Relaxed surfaces of Tl2GaAlTe4 (I-42m)

Miller indices refer to the conventional cell with roughly a = 8.4 Å, c = 6.8 Å. A slab's termination, or an adsorbate's site, needn't be the most stable one. Unless it was free, the lattice is the bulk crystal's, which may come from another functional.

A (110) slab (3 Al, 3 Ga, 12 Te and 6 Tl atoms), relaxed in r2SCAN+rVV10:
24
Lattice="6.8258 0 0 3.4129 6.0076 0 0 0 32.4228" pbc="T T F"
Tl 6.842 2.998 7.587
Te 8.539 5.998 8.163
Al 3.439 0.026 10.174
Te 1.691 2.013 10.205
Te 5.148 4 10.2
Ga 10.222 5.985 10.187
Te 5.114 0.005 12.222
Tl 3.405 3 13.22
Tl 6.82 3.014 13.199
Te 5.108 6.006 14.187
Al 6.817 0.002 16.211
Te 5.109 2.022 16.211
Te 8.53 3.984 16.211
Ga 6.816 6.004 16.211
Te 5.108 6.006 18.236
Tl 3.405 3 19.202
Tl 6.82 3.014 19.223
Te 5.114 0.005 20.201
Al 3.439 0.026 22.249
Te 1.691 2.013 22.218
Te 5.148 4 22.223
Ga 10.222 5.985 22.236
Te 8.539 5.998 24.26
Tl 6.842 2.998 24.836

A (110) slab (3 Al, 3 Ga, 12 Te and 6 Tl atoms), relaxed in r2SCAN+rVV10 with the first 11 atoms held:
24
Lattice="6.8258 0 0 3.4129 6.0076 0 0 0 31.4424" pbc="T T F"
Te 5.116 0 12.227
Tl 3.413 3.004 13.208
Tl 6.826 3.004 13.208
Te 1.704 0 14.188
Al 0 0 16.211
Ga 3.413 0 16.211
Te 5.122 2.023 16.211
Te 8.535 3.984 16.211
Te 1.704 0 18.235
Tl 3.413 3.004 19.215
Tl 6.826 3.004 19.215
Tl 3.478 3.002 7.42
Tl 6.891 3.005 7.42
Te 5.128 0 8.093
Te 1.737 2.02 10.126
Te 5.15 3.987 10.126
Al 3.467 0 10.186
Ga 6.81 0 10.214
Te 5.127 0 19.985
Ga 0.009 0 22.061
Al 3.429 0 22.054
Te 1.719 2.02 22.084
Te 5.132 3.988 22.084
Te 5.132 0 24.012

A (100) slab (3 Al, 3 Ga, 12 Te and 6 Tl atoms), relaxed in r2SCAN+rVV10:
24
Lattice="6.8258 0 0 0 8.496 0 0 0 25.7576" pbc="T T F"
Te 1.71 1.429 7.196
Te 5.116 7.067 7.196
Ga 0 0 8.575
Al 3.413 0 8.585
Tl 0 4.248 8.769
Tl 3.413 4.248 8.775
Te 5.118 1.429 10.065
Te 1.708 7.067 10.065
Te 1.703 2.82 11.442
Te 5.123 5.676 11.442
Tl 0 0 12.879
Tl 3.413 0 12.879
Al 0 4.248 12.879
Ga 3.413 4.248 12.879
Te 5.123 2.82 14.315
Te 1.703 5.676 14.315
Te 1.708 1.429 15.692
Te 5.118 7.067 15.692
Tl 0 4.248 16.989
Tl 3.413 4.248 16.983
Ga 0 0 17.182
Al 3.413 0 17.173
Te 5.116 1.429 18.562
Te 1.71 7.067 18.562

A (310) slab (4 Al, 4 Ga, 16 Te and 8 Tl atoms), relaxed in r2SCAN+rVV10 with the first 10 atoms held:
32
Lattice="6.8258 0 0 3.4129 13.4334 0 0 0 26.0797" pbc="T T F"
Al 3.413 8.06 11.696
Ga 6.826 8.06 11.696
Te 1.704 1.782 12.573
Te 1.709 6.25 12.601
Tl 3.413 12.09 13.04
Tl 6.826 12.09 13.04
Te 5.122 4.496 13.478
Te 5.116 8.965 13.506
Ga 3.413 2.687 14.383
Al 6.826 2.687 14.383
Te 8.538 12.587 7.038
Te 1.701 1.89 7.938
Tl 6.984 9.805 7.859
Tl 3.571 9.54 8.001
Al 3.419 0.128 8.802
Ga 6.827 0.115 8.824
Te 5.107 7.194 9.838
Te 5.133 11.726 9.796
Tl 3.382 3.867 10.558
Tl 6.81 3.888 10.586
Te 5.112 0.893 10.681
Te 8.536 9.874 10.73
Te 8.545 9.783 15.043
Te 5.119 0.882 15.221
Tl 6.913 6.805 15.649
Tl 3.475 6.959 15.731
Te 5.133 12.515 15.97
Te 1.704 3.612 16.133
Al 6.848 10.727 16.937
Ga 3.427 10.737 16.964
Te 5.148 8.908 17.836
Te 8.54 11.536 18.69

A (321) slab (5 Al, 5 Ga, 20 Te and 10 Tl atoms), relaxed in r2SCAN+rVV10 with the first 16 atoms held:
40
Lattice="6.9094 0 0 -1.5198 16.0075 0 0 0 24.8332" pbc="T T F"
Te 0.915 2.304 10.566
Al 5.224 2.751 10.747
Tl 4.464 10.754 10.747
Te -0.675 13.87 10.951
Te 1.01 10.384 11.655
Ga 3.538 5.501 11.861
Tl 2.778 13.505 11.861
Te 0.934 5.952 12.043
Te 4.453 7.805 12.794
Tl 2.612 0.248 12.974
Al 1.852 8.252 12.974
Te 4.382 3.364 13.178
Te 4.548 15.885 13.882
Tl 0.926 2.999 14.088
Ga 0.166 11.002 14.088
Te 4.472 11.454 14.271
Te -0.771 15.386 7.174
Tl 2.589 2.003 7.626
Te -0.777 10.988 7.62
Ga 1.694 10.548 8.159
Te 2.76 12.872 8.347
Al 0.159 13.31 8.489
Te 2.793 8.349 8.599
Tl 1.23 5.303 8.725
Te 4.436 4.902 9.439
Tl -0.582 8.111 9.61
Ga 5.39 15.974 9.598
Te 4.312 0.455 9.85
Te 1.07 13.301 14.996
Tl 6.007 5.667 15.214
Al 5.383 13.782 15.241
Te 0.952 8.842 15.391
Tl 4.136 8.435 16.124
Ga 5.223 0.433 16.341
Te 2.602 5.403 16.264
Te 2.622 0.88 16.483
Al 3.716 3.194 16.622
Te 6.176 2.762 17.203
Tl 2.788 11.743 17.214
Te 4.624 14.364 17.663
